Relaxed structures from a DFT study of Si on Mo's site in free-standing monolayer 2H-MoS2

They can include metastable forms and reference structures, such as a clean host or a free molecule. Learned potentials proposed many of the starting structures, and made any amorphous part.

A slab (Mo35S72Si, charge +1, net moment 1 μB), relaxed in r2SCAN+rVV10:
108
Lattice="19.0338 0 0 -9.5169 16.4837 0 0 0 19" pbc="T T F"
S 7.738 15.452 7.732
S 6.287 12.744 7.845
S 4.64 15.532 7.831
S 9.506 1.834 7.949
S 12.678 1.84 7.907
S 15.915 1.873 7.892
S 11.106 4.583 7.939
S 14.287 4.591 7.932
S 9.525 7.321 7.942
S 12.697 7.33 7.943
S 4.738 10.042 7.926
S 7.937 10.052 7.921
S 11.122 10.069 7.946
S 3.124 12.792 7.904
S 9.567 12.808 7.923
S 1.547 15.566 7.927
S 6.34 1.836 7.996
S 1.606 4.547 8.025
S -1.551 4.607 7.979
S 4.762 4.576 7.997
S 7.931 4.577 7.96
S -3.165 7.331 7.961
S 0.008 7.318 7.983
S 3.169 7.311 7.971
S 6.344 7.314 7.952
S -4.758 10.083 7.964
S -1.596 10.074 7.964
S 1.568 10.057 7.951
S -6.341 12.849 7.995
S -3.193 12.838 7.986
S -0.029 12.817 7.95
S -4.808 15.601 8.03
S -1.613 15.574 7.971
S 3.182 1.841 8.052
S -0.012 1.737 8.208
S -8.129 15.633 8.221
Mo 6.285 16.413 9.292
Mo 4.734 13.72 9.42
Mo 7.88 13.674 9.359
Mo 9.513 0.003 9.507
Mo 12.678 0.002 9.457
Mo 11.111 2.744 9.488
Mo 14.281 2.734 9.457
Mo 7.946 2.754 9.526
Mo -3.17 5.496 9.516
Mo 6.36 5.502 9.527
Mo 9.526 5.495 9.503
Mo 12.698 5.495 9.495
Mo -4.76 8.242 9.511
Mo -1.586 8.247 9.525
Mo 1.591 8.244 9.527
Mo 4.76 8.241 9.509
Mo 7.935 8.239 9.495
Mo 11.11 8.238 9.501
Mo -6.344 10.99 9.526
Mo -3.176 10.992 9.527
Mo -0.006 10.989 9.513
Mo 3.164 10.983 9.485
Mo 6.332 10.971 9.461
Mo 9.515 10.976 9.484
Mo -1.59 13.742 9.526
Mo 1.574 13.732 9.484
Mo 6.348 0.005 9.554
Mo 3.2 0.056 9.645
Mo -1.59 2.835 9.564
Mo 1.659 2.778 9.647
Mo 4.787 2.765 9.578
Mo 0.016 5.501 9.56
Mo 3.186 5.511 9.557
Mo 11.122 13.688 9.585
Mo -4.766 13.751 9.564
Si 0.397 0.249 9.932
S 8.053 15.63 10.743
S 12.707 1.821 11.026
S 15.869 1.758 10.971
S 14.27 4.548 11.045
S 4.76 10.087 11.045
S 7.92 10.075 11.036
S 3.182 12.828 11.022
S 6.335 12.838 10.979
S 9.447 12.813 11.024
S 1.602 15.567 11.038
S 4.797 15.553 10.962
S 6.391 1.842 11.109
S 9.543 1.834 11.065
S -1.602 4.635 11.115
S 4.793 4.615 11.111
S 7.955 4.589 11.077
S 11.116 4.574 11.05
S -3.182 7.33 11.072
S 6.359 7.343 11.068
S 9.522 7.327 11.056
S 12.689 7.318 11.061
S 0.003 7.352 11.094
S 3.187 7.355 11.091
S -4.76 10.064 11.076
S -1.585 10.079 11.08
S 1.592 10.088 11.066
S 11.089 10.065 11.061
S -6.327 12.787 11.123
S -3.161 12.818 11.093
S 0.01 12.824 11.065
S -4.721 15.574 11.146
S -1.565 15.57 11.088
S 3.25 1.877 11.194
S 1.618 4.636 11.151
S -0.011 1.957 11.258
S -7.869 15.521 11.268

A slab (Mo35S72Si, charge +1, net moment 3 μB), relaxed in r2SCAN+rVV10:
108
Lattice="19.0338 0 0 -9.5169 16.4837 0 0 0 19" pbc="T T F"
S 6.352 1.834 7.944
S 9.516 1.833 7.941
S 12.68 1.834 7.94
S 15.855 1.836 7.949
S -1.59 4.607 7.928
S 1.591 4.606 7.93
S 4.765 4.584 7.945
S 7.932 4.58 7.945
S 11.1 4.58 7.944
S 14.268 4.585 7.941
S -3.176 7.332 7.943
S 0 7.334 7.947
S 3.175 7.33 7.944
S 6.345 7.325 7.943
S 9.516 7.324 7.945
S 12.687 7.326 7.942
S -4.756 10.068 7.944
S -1.586 10.074 7.943
S 1.585 10.073 7.943
S 4.755 10.067 7.943
S 7.929 10.064 7.943
S 11.105 10.065 7.943
S -6.322 12.803 7.93
S -3.166 12.816 7.947
S -0.001 12.819 7.942
S 3.164 12.816 7.945
S 6.322 12.802 7.928
S -4.732 15.557 7.931
S -1.581 15.568 7.944
S 1.579 15.568 7.942
S 4.731 15.557 7.926
S 0.001 1.804 8.009
S 3.179 1.835 7.953
S 9.517 12.813 7.952
S -7.954 15.581 8.01
S 7.955 15.581 8.006
Si -0.001 0 9.5
Mo 6.352 -0.001 9.502
Mo 9.517 0.002 9.5
Mo 12.681 -0.001 9.498
Mo 7.935 2.747 9.502
Mo 11.098 2.747 9.499
Mo -1.618 2.819 9.499
Mo 1.617 2.818 9.502
Mo 4.77 2.754 9.503
Mo 14.263 2.754 9.498
Mo -3.176 5.502 9.5
Mo 0 5.499 9.501
Mo 3.175 5.501 9.502
Mo 6.347 5.498 9.502
Mo 9.517 5.494 9.501
Mo 12.687 5.498 9.5
Mo -1.589 8.246 9.501
Mo 1.588 8.246 9.501
Mo 4.761 8.24 9.502
Mo 7.928 8.238 9.502
Mo 11.105 8.238 9.501
Mo 14.273 8.24 9.501
Mo -6.34 10.983 9.502
Mo -3.17 10.985 9.501
Mo 0 10.989 9.501
Mo 3.17 10.985 9.5
Mo 6.34 10.983 9.5
Mo 9.517 10.976 9.501
Mo -7.885 13.673 9.502
Mo -4.755 13.734 9.502
Mo -1.582 13.736 9.501
Mo 1.581 13.736 9.499
Mo 4.754 13.734 9.498
Mo 7.884 13.674 9.499
Mo -6.267 16.475 9.503
Mo 6.267 16.475 9.497
S -0.001 1.804 10.992
S 15.855 1.834 11.047
S 9.516 12.814 11.05
S -7.955 15.581 10.993
S 7.954 15.582 10.99
S 3.178 1.835 11.051
S 6.353 1.834 11.06
S 9.518 1.832 11.059
S 12.681 1.834 11.056
S -1.591 4.606 11.071
S 1.589 4.607 11.073
S 4.764 4.584 11.061
S 7.933 4.58 11.058
S 11.101 4.579 11.057
S 14.269 4.584 11.057
S -3.176 7.331 11.058
S 0 7.334 11.055
S 3.175 7.331 11.059
S 6.346 7.325 11.061
S 9.517 7.324 11.058
S 12.688 7.325 11.06
S -4.756 10.068 11.059
S -1.585 10.074 11.059
S 1.585 10.074 11.059
S 4.755 10.069 11.058
S 7.928 10.065 11.059
S 11.104 10.065 11.059
S -6.323 12.803 11.073
S -3.165 12.816 11.056
S 0.001 12.819 11.058
S 3.165 12.817 11.053
S 6.322 12.804 11.071
S -4.732 15.557 11.074
S -1.579 15.568 11.058
S 1.581 15.568 11.056
S 4.732 15.558 11.069

A slab (Mo35S72Si, charge +1, net moment 1 μB), relaxed in r2SCAN+rVV10:
108
Lattice="19.0338 0 0 -9.5169 16.4837 0 0 0 19" pbc="T T F"
S 6.354 1.834 7.945
S 9.516 1.833 7.941
S 12.68 1.834 7.94
S 15.856 1.837 7.949
S -1.589 4.607 7.927
S 1.592 4.608 7.929
S 4.766 4.585 7.945
S 7.933 4.58 7.945
S 11.101 4.58 7.943
S 14.269 4.585 7.941
S -3.175 7.332 7.943
S 0.001 7.334 7.947
S 3.176 7.331 7.944
S 6.346 7.325 7.943
S 9.517 7.324 7.945
S 12.688 7.326 7.941
S -4.755 10.068 7.943
S -1.585 10.074 7.942
S 1.585 10.073 7.942
S 4.755 10.067 7.943
S 7.929 10.064 7.942
S 11.105 10.065 7.943
S -6.321 12.803 7.929
S -3.166 12.816 7.947
S -0.001 12.818 7.942
S 3.164 12.815 7.944
S 6.322 12.801 7.927
S -4.73 15.557 7.929
S -1.58 15.567 7.943
S 1.579 15.567 7.941
S 4.731 15.556 7.925
S 0.003 1.802 8.009
S 3.181 1.835 7.955
S 9.519 12.813 7.951
S -7.954 15.584 8.01
S 7.954 15.58 8.005
Si 0.002 0.001 9.498
Mo 9.517 0.002 9.5
Mo 12.681 -0.002 9.497
Mo 7.936 2.747 9.501
Mo 11.099 2.747 9.499
Mo -1.618 2.82 9.499
Mo 1.618 2.821 9.501
Mo 4.771 2.754 9.503
Mo 14.264 2.753 9.497
Mo -3.174 5.502 9.499
Mo 0.001 5.498 9.501
Mo 3.176 5.503 9.502
Mo 6.348 5.498 9.502
Mo 9.517 5.494 9.501
Mo 12.687 5.498 9.499
Mo -1.588 8.246 9.501
Mo 1.589 8.246 9.501
Mo 4.761 8.24 9.502
Mo 7.929 8.238 9.501
Mo 11.106 8.238 9.501
Mo 14.273 8.24 9.5
Mo -6.339 10.983 9.501
Mo -3.169 10.985 9.501
Mo 0 10.989 9.5
Mo 3.17 10.985 9.5
Mo 6.34 10.982 9.5
Mo 9.516 10.976 9.5
Mo -7.884 13.671 9.501
Mo -4.755 13.735 9.502
Mo -1.581 13.736 9.501
Mo 1.582 13.735 9.499
Mo 4.754 13.733 9.497
Mo 7.884 13.675 9.498
Mo -6.263 16.474 9.502
Mo -3.163 16.481 9.502
Mo 6.268 16.474 9.496
S 0.001 1.801 10.99
S 3.18 1.835 11.05
S 15.855 1.835 11.045
S 9.517 12.814 11.048
S -7.956 15.584 10.991
S 7.953 15.581 10.988
S 6.355 1.833 11.06
S 9.519 1.832 11.059
S 12.682 1.833 11.056
S -1.59 4.606 11.071
S 1.59 4.608 11.074
S 4.765 4.585 11.06
S 7.934 4.58 11.058
S 11.102 4.579 11.056
S 14.27 4.583 11.056
S -3.175 7.331 11.057
S 0 7.334 11.055
S 3.175 7.332 11.059
S 6.346 7.326 11.061
S 9.518 7.324 11.058
S 12.689 7.325 11.059
S -4.755 10.067 11.058
S -1.585 10.074 11.059
S 1.585 10.074 11.059
S 4.755 10.069 11.058
S 7.928 10.065 11.059
S 11.105 10.065 11.058
S -6.322 12.803 11.074
S -3.165 12.816 11.055
S 0.001 12.819 11.058
S 3.165 12.817 11.053
S 6.322 12.804 11.07
S -4.73 15.556 11.075
S -1.578 15.567 11.058
S 1.581 15.567 11.056
S 4.732 15.557 11.068

A slab (Mo35S72Si, charge +1, net moment 1 μB), relaxed in r2SCAN+rVV10:
108
Lattice="19.0338 0 0 -9.5169 16.4837 0 0 0 19" pbc="T T F"
S 7.736 15.449 7.73
S 6.286 12.741 7.842
S 4.638 15.53 7.827
S 9.502 1.831 7.948
S 12.676 1.838 7.904
S 15.913 1.871 7.889
S 11.103 4.58 7.938
S 14.284 4.589 7.93
S 9.522 7.318 7.941
S 12.695 7.327 7.942
S 4.736 10.038 7.924
S 7.935 10.048 7.92
S 1.565 10.054 7.949
S 11.121 10.067 7.946
S -0.033 12.814 7.949
S 3.122 12.789 7.901
S 9.566 12.806 7.922
S 1.544 15.563 7.925
S 6.337 1.833 7.998
S 1.604 4.544 8.026
S -1.554 4.604 7.978
S 4.759 4.572 7.999
S 7.928 4.574 7.96
S -3.167 7.328 7.959
S 0.006 7.314 7.982
S 3.166 7.307 7.97
S 6.342 7.31 7.952
S -4.76 10.081 7.964
S -1.599 10.072 7.963
S -6.342 12.846 7.997
S -3.196 12.836 7.988
S -4.81 15.598 8.033
S -1.616 15.572 7.972
S 3.18 1.837 8.055
S -0.013 1.733 8.209
S -8.13 15.63 8.223
Mo 6.284 16.411 9.29
Mo 4.733 13.717 9.416
Mo 7.878 13.671 9.357
Mo 9.51 0 9.507
Mo 12.675 -0.001 9.453
Mo 11.108 2.742 9.486
Mo 14.279 2.732 9.454
Mo 7.944 2.751 9.527
Mo -3.173 5.493 9.514
Mo 6.357 5.498 9.528
Mo 9.523 5.492 9.503
Mo 12.695 5.492 9.493
Mo -1.588 8.244 9.524
Mo 1.588 8.241 9.526
Mo 4.758 8.238 9.508
Mo 7.933 8.236 9.493
Mo 11.107 8.235 9.501
Mo 14.272 8.239 9.51
Mo -3.178 10.989 9.528
Mo -0.008 10.986 9.512
Mo 3.162 10.98 9.483
Mo 6.33 10.968 9.459
Mo 9.513 10.973 9.483
Mo 12.687 10.987 9.526
Mo -1.592 13.739 9.527
Mo 1.572 13.729 9.481
Mo 6.346 0.002 9.557
Mo 3.198 0.052 9.649
Mo -1.592 2.831 9.561
Mo 1.657 2.775 9.649
Mo 4.784 2.762 9.581
Mo 0.013 5.498 9.56
Mo 3.183 5.508 9.558
Mo -4.768 13.747 9.567
Mo 11.12 13.685 9.587
Si 0.396 0.245 9.935
S 8.05 15.626 10.742
S 12.705 1.818 11.023
S 15.866 1.755 10.968
S 14.268 4.545 11.042
S 11.114 4.571 11.049
S 4.758 10.084 11.042
S 7.917 10.072 11.034
S 3.18 12.825 11.018
S 6.333 12.835 10.976
S 9.445 12.81 11.024
S 4.795 15.55 10.958
S 1.601 15.564 11.036
S 6.389 1.839 11.112
S 9.542 1.831 11.065
S -1.605 4.631 11.113
S 4.79 4.613 11.113
S 7.954 4.587 11.078
S -3.184 7.326 11.07
S 0.001 7.349 11.093
S 6.356 7.341 11.067
S 9.52 7.324 11.055
S 12.687 7.314 11.06
S 3.185 7.353 11.091
S -4.762 10.06 11.077
S -1.587 10.075 11.079
S 1.591 10.086 11.064
S 11.086 10.061 11.06
S -6.329 12.783 11.125
S -3.162 12.814 11.094
S 0.009 12.821 11.064
S -4.722 15.571 11.148
S -1.566 15.567 11.089
S 3.247 1.874 11.197
S 1.615 4.634 11.151
S -0.015 1.954 11.258
S -7.871 15.516 11.27

A slab (Mo35S72Si, charge +1, net moment 1 μB), relaxed in HSE06:
108
Lattice="18.902 0 0 -9.451 16.3696 0 0 0 19" pbc="T T F"
S 7.684 15.347 7.75
S 4.603 15.419 7.834
S 12.59 1.825 7.909
S 15.809 1.861 7.897
S 11.03 4.551 7.942
S 14.189 4.558 7.935
S 9.459 7.269 7.945
S 12.61 7.278 7.945
S 4.705 9.972 7.93
S 7.881 9.98 7.925
S 11.045 9.998 7.95
S 3.101 12.701 7.909
S 6.242 12.655 7.851
S 9.502 12.717 7.931
S 1.536 15.456 7.931
S 6.298 1.823 7.998
S 9.441 1.82 7.952
S 1.597 4.52 8.026
S 4.73 4.546 7.999
S 7.877 4.545 7.963
S -1.54 4.58 7.976
S -3.143 7.28 7.963
S 0.008 7.268 7.985
S 3.147 7.262 7.973
S 6.3 7.263 7.955
S -4.725 10.014 7.967
S -1.586 10.005 7.966
S 1.556 9.988 7.954
S -3.172 12.749 7.989
S -0.03 12.728 7.954
S -6.298 12.759 7.996
S -4.772 15.492 8.03
S -1.601 15.465 7.974
S 3.164 1.83 8.053
S -0.007 1.733 8.208
S -8.076 15.53 8.225
Mo 6.235 16.292 9.289
Mo 4.699 13.624 9.418
Mo 7.822 13.572 9.361
Mo 6.305 0.004 9.549
Mo 9.446 0.002 9.502
Mo 12.59 0 9.453
Mo 7.893 2.734 9.52
Mo 11.035 2.724 9.483
Mo 14.179 2.714 9.45
Mo -3.145 5.457 9.51
Mo 6.317 5.463 9.522
Mo 9.461 5.456 9.498
Mo 12.611 5.455 9.489
Mo -1.575 8.19 9.52
Mo 1.58 8.188 9.522
Mo 4.727 8.183 9.504
Mo 7.88 8.181 9.49
Mo 11.034 8.179 9.496
Mo 14.175 8.184 9.506
Mo -6.3 10.914 9.521
Mo -3.154 10.915 9.522
Mo -0.007 10.913 9.508
Mo 3.141 10.905 9.482
Mo 6.287 10.893 9.458
Mo 9.448 10.897 9.48
Mo -1.579 13.647 9.521
Mo 1.562 13.636 9.48
Mo 3.182 0.056 9.636
Mo 4.756 2.746 9.571
Mo -1.576 2.826 9.556
Mo 1.654 2.764 9.638
Mo 0.014 5.464 9.554
Mo 3.164 5.475 9.551
Mo 11.048 13.592 9.582
Mo -4.735 13.655 9.558
Si 0.371 0.237 9.923
S 7.979 15.511 10.747
S 15.764 1.746 10.954
S 12.62 1.808 11.013
S 11.04 4.541 11.037
S 14.173 4.514 11.03
S 9.457 7.275 11.042
S 12.602 7.265 11.047
S 4.727 10.015 11.033
S 7.864 10.003 11.024
S 11.013 9.993 11.048
S 3.157 12.737 11.011
S 6.287 12.743 10.971
S 9.383 12.72 11.013
S 4.76 15.443 10.954
S 1.59 15.459 11.026
S 6.348 1.828 11.095
S 9.478 1.82 11.052
S -1.59 4.607 11.104
S 1.608 4.607 11.137
S 4.761 4.583 11.097
S 7.902 4.557 11.063
S -3.16 7.279 11.058
S 0.004 7.301 11.08
S 3.166 7.305 11.078
S 6.315 7.291 11.055
S -4.727 9.993 11.063
S -1.575 10.009 11.067
S 1.58 10.018 11.054
S -6.282 12.697 11.112
S -3.14 12.73 11.079
S 0.009 12.735 11.053
S -4.687 15.466 11.132
S -1.554 15.461 11.075
S 3.23 1.863 11.176
S -0.008 1.95 11.238
S -7.813 15.415 11.25

A slab (Mo35S72Si, charge +1, net moment 3 μB), relaxed in HSE06:
108
Lattice="18.902 0 0 -9.451 16.3696 0 0 0 19" pbc="T T F"
S 6.31 1.821 7.95
S 9.451 1.82 7.949
S 12.592 1.821 7.95
S -1.58 4.577 7.935
S 1.58 4.577 7.935
S 4.732 4.553 7.95
S 14.17 4.554 7.95
S -3.153 7.281 7.95
S 3.154 7.281 7.95
S 6.302 7.274 7.949
S 12.6 7.275 7.949
S -1.574 10.004 7.949
S 1.574 10.004 7.949
S 7.874 9.994 7.95
S -6.277 12.713 7.935
S 0 12.73 7.949
S 6.277 12.712 7.935
S -4.697 15.449 7.935
S 4.697 15.449 7.935
S 0.001 1.793 8.018
S 3.158 1.823 7.96
S 15.744 1.823 7.96
S 7.878 4.548 7.951
S 11.024 4.548 7.951
S 0 7.284 7.953
S 9.451 7.273 7.951
S -4.722 9.998 7.95
S 4.722 9.998 7.95
S 11.029 9.995 7.95
S -3.143 12.728 7.954
S 3.143 12.728 7.954
S 9.452 12.723 7.96
S -7.896 15.471 8.017
S -1.569 15.46 7.95
S 1.569 15.46 7.95
S 7.897 15.472 8.018
Si 0.001 -0.001 9.501
Mo 9.451 0.002 9.499
Mo 4.74 2.736 9.5
Mo 7.881 2.728 9.499
Mo 11.022 2.728 9.499
Mo 14.162 2.736 9.5
Mo -1.607 2.803 9.5
Mo 1.608 2.803 9.5
Mo -3.152 5.465 9.499
Mo 0 5.461 9.5
Mo 3.153 5.465 9.499
Mo 6.303 5.46 9.499
Mo 9.451 5.456 9.499
Mo 12.599 5.46 9.499
Mo -1.577 8.189 9.499
Mo 1.578 8.189 9.499
Mo 4.728 8.183 9.499
Mo 7.874 8.181 9.5
Mo 11.029 8.181 9.5
Mo 14.174 8.183 9.499
Mo -6.294 10.907 9.5
Mo -3.147 10.909 9.5
Mo 0 10.913 9.499
Mo 3.148 10.909 9.5
Mo 6.295 10.906 9.5
Mo 9.451 10.897 9.5
Mo -7.826 13.575 9.5
Mo -4.722 13.639 9.5
Mo -1.57 13.641 9.5
Mo 1.57 13.641 9.499
Mo 4.722 13.639 9.5
Mo 7.827 13.576 9.5
Mo -6.219 16.36 9.5
Mo -3.142 16.367 9.5
Mo 3.142 16.367 9.5
Mo 6.219 16.36 9.5
S 0 1.796 10.984
S 3.159 1.823 11.04
S 6.31 1.821 11.049
S 12.592 1.821 11.049
S 15.743 1.824 11.04
S 7.878 4.548 11.048
S 11.024 4.548 11.048
S 4.732 4.554 11.049
S 14.17 4.554 11.049
S -3.153 7.281 11.049
S 0 7.284 11.046
S 3.154 7.281 11.049
S 9.451 7.273 11.048
S -4.721 9.998 11.049
S -1.574 10.004 11.05
S 1.574 10.004 11.05
S 4.722 9.998 11.049
S 7.873 9.994 11.05
S 11.029 9.994 11.05
S -3.143 12.727 11.046
S 0 12.73 11.05
S 3.143 12.727 11.046
S 9.451 12.722 11.04
S -7.895 15.472 10.983
S -1.568 15.46 11.049
S 1.568 15.46 11.049
S 7.897 15.472 10.983
S 9.451 1.82 11.05
S -1.58 4.578 11.065
S 1.58 4.577 11.065
S 6.302 7.274 11.05
S 12.6 7.275 11.05
S -6.276 12.712 11.065
S 6.277 12.712 11.065
S -4.697 15.449 11.065
S 4.697 15.449 11.065

A slab (Mo35S72Si, charge +1, net moment 1 μB), relaxed in HSE06:
108
Lattice="18.902 0 0 -9.451 16.3696 0 0 0 19" pbc="T T F"
S 9.451 1.82 7.949
S -1.579 4.578 7.934
S 1.58 4.577 7.935
S 6.302 7.274 7.949
S 12.6 7.275 7.949
S -1.573 10.004 7.95
S 1.575 10.004 7.949
S -6.275 12.712 7.936
S 0 12.73 7.95
S 6.278 12.713 7.935
S -4.696 15.448 7.935
S 4.696 15.448 7.934
S 0 1.79 8.02
S 3.159 1.823 7.961
S 6.311 1.82 7.95
S 12.592 1.821 7.95
S 15.744 1.824 7.962
S 7.878 4.548 7.951
S 11.024 4.548 7.951
S 4.733 4.553 7.95
S 14.17 4.554 7.95
S -3.153 7.282 7.95
S 0.001 7.283 7.954
S 3.154 7.281 7.95
S 9.451 7.273 7.951
S -4.721 9.998 7.951
S 4.722 9.997 7.95
S 7.874 9.994 7.951
S 11.03 9.994 7.951
S -3.142 12.727 7.954
S 3.144 12.727 7.954
S 9.452 12.722 7.961
S -7.894 15.47 8.018
S -1.568 15.459 7.951
S 1.568 15.459 7.95
S 7.9 15.475 8.019
Si 0 0 9.501
Mo 9.451 0.002 9.5
Mo 4.74 2.735 9.5
Mo 7.881 2.728 9.5
Mo 11.022 2.728 9.5
Mo 14.163 2.736 9.5
Mo -1.607 2.805 9.5
Mo 1.609 2.804 9.501
Mo -3.152 5.466 9.499
Mo 0 5.46 9.5
Mo 3.153 5.465 9.5
Mo 6.303 5.46 9.5
Mo 9.451 5.456 9.5
Mo 12.599 5.461 9.5
Mo -1.577 8.189 9.5
Mo 1.578 8.189 9.5
Mo 4.728 8.183 9.5
Mo 7.874 8.18 9.5
Mo 11.029 8.181 9.5
Mo 14.175 8.183 9.5
Mo -6.293 10.906 9.501
Mo -3.146 10.908 9.5
Mo 0.001 10.912 9.5
Mo 3.148 10.908 9.5
Mo 6.294 10.907 9.5
Mo 9.452 10.897 9.5
Mo -7.825 13.576 9.501
Mo -4.72 13.638 9.501
Mo -1.569 13.64 9.5
Mo 1.57 13.64 9.5
Mo 4.722 13.639 9.5
Mo 7.828 13.574 9.5
Mo -6.219 16.358 9.501
Mo -3.141 16.367 9.5
Mo 3.141 16.366 9.5
Mo 6.218 16.359 9.499
S -0.001 1.793 10.983
S 3.159 1.824 11.04
S 12.592 1.821 11.049
S 15.743 1.824 11.038
S 7.878 4.548 11.048
S 11.024 4.548 11.048
S 4.733 4.553 11.049
S 14.17 4.554 11.049
S -3.153 7.282 11.049
S 0.001 7.283 11.046
S 3.154 7.281 11.049
S 9.451 7.272 11.048
S -4.721 9.997 11.049
S 4.722 9.997 11.049
S 7.874 9.994 11.05
S -3.142 12.727 11.047
S 3.144 12.727 11.046
S 9.451 12.722 11.04
S -7.894 15.471 10.984
S -1.568 15.459 11.05
S 1.568 15.459 11.049
S 7.9 15.475 10.982
S 6.311 1.821 11.05
S 9.451 1.82 11.051
S -1.58 4.579 11.066
S 1.58 4.577 11.065
S 6.302 7.274 11.051
S 12.601 7.275 11.051
S -1.573 10.004 11.05
S 1.575 10.004 11.05
S 11.03 9.994 11.05
S -6.275 12.712 11.066
S 0.001 12.73 11.05
S 6.277 12.712 11.066
S -4.696 15.448 11.066
S 4.696 15.449 11.066

A slab (Mo35S72Si, net moment 2 μB), relaxed in HSE06:
108
Lattice="18.902 0 0 -9.451 16.3696 0 0 0 19" pbc="T T F"
S 7.702 15.36 7.776
S 12.591 1.827 7.939
S 15.779 1.862 7.94
S 4.705 9.977 7.947
S 7.877 9.991 7.939
S 3.105 12.706 7.928
S 6.233 12.664 7.871
S 9.501 12.734 7.94
S 4.633 15.436 7.871
S 1.541 15.456 7.947
S 6.3 1.821 8.007
S 9.443 1.821 7.968
S 1.583 4.516 8.029
S 4.727 4.546 8.007
S 7.876 4.547 7.976
S -1.55 4.56 7.995
S 11.029 4.553 7.96
S 14.187 4.563 7.962
S -3.143 7.279 7.978
S 0.005 7.262 7.998
S 3.144 7.261 7.984
S 6.299 7.267 7.968
S 9.457 7.275 7.96
S 12.609 7.28 7.964
S -4.719 10.009 7.978
S -1.581 10 7.979
S 1.558 9.987 7.967
S 11.044 10.005 7.962
S -6.277 12.747 7.995
S -3.16 12.743 7.998
S -0.023 12.725 7.967
S -4.748 15.483 8.029
S -1.591 15.462 7.984
S 3.164 1.827 8.055
S -0.022 1.683 8.214
S -8.004 15.509 8.213
Mo 4.698 13.626 9.441
Mo 7.811 13.596 9.363
Mo 6.229 16.336 9.363
Mo 9.449 0 9.516
Mo 7.889 2.734 9.531
Mo 11.029 2.729 9.503
Mo 14.17 2.727 9.488
Mo -3.146 5.465 9.53
Mo 6.312 5.466 9.531
Mo 9.458 5.461 9.512
Mo 12.606 5.46 9.509
Mo -4.724 8.186 9.521
Mo -1.575 8.188 9.533
Mo 1.578 8.186 9.532
Mo 4.724 8.183 9.516
Mo 7.878 8.187 9.503
Mo 11.032 8.187 9.509
Mo -6.291 10.913 9.53
Mo -3.148 10.912 9.533
Mo -0.005 10.911 9.521
Mo 3.14 10.905 9.497
Mo 6.285 10.9 9.476
Mo 9.447 10.908 9.488
Mo -1.573 13.643 9.532
Mo 1.563 13.636 9.497
Mo 3.131 16.363 9.476
Mo 3.209 0.043 9.632
Mo 6.314 0 9.556
Mo 4.753 2.744 9.575
Mo -1.598 2.801 9.58
Mo 1.642 2.758 9.632
Mo 0.008 5.457 9.564
Mo 3.156 5.468 9.556
Mo -7.824 13.585 9.58
Mo -4.721 13.649 9.564
Si 0.358 0.206 9.873
S 7.992 15.527 10.762
S 12.605 1.807 11.036
S 15.729 1.757 11.007
S 4.725 10.014 11.046
S 7.867 10.013 11.037
S 3.155 12.735 11.028
S 9.386 12.744 11.007
S 6.292 12.753 10.987
S 4.739 15.442 10.987
S 1.584 15.455 11.046
S 6.343 1.827 11.102
S 9.472 1.82 11.065
S 11.034 4.546 11.055
S 14.17 4.534 11.055
S -1.592 4.595 11.121
S 1.6 4.592 11.139
S 4.753 4.58 11.102
S 7.895 4.559 11.073
S -3.157 7.283 11.075
S 0.003 7.294 11.089
S 3.161 7.298 11.085
S 6.312 7.293 11.065
S 9.454 7.283 11.055
S 12.599 7.274 11.062
S -4.723 9.994 11.075
S -1.571 10.006 11.079
S 1.58 10.014 11.066
S 11.011 10.005 11.055
S -6.268 12.694 11.121
S -3.133 12.726 11.089
S 0.011 12.731 11.066
S -4.675 15.459 11.139
S -1.551 15.459 11.085
S -0.003 1.908 11.223
S 3.219 1.858 11.168
S -7.8 15.413 11.224
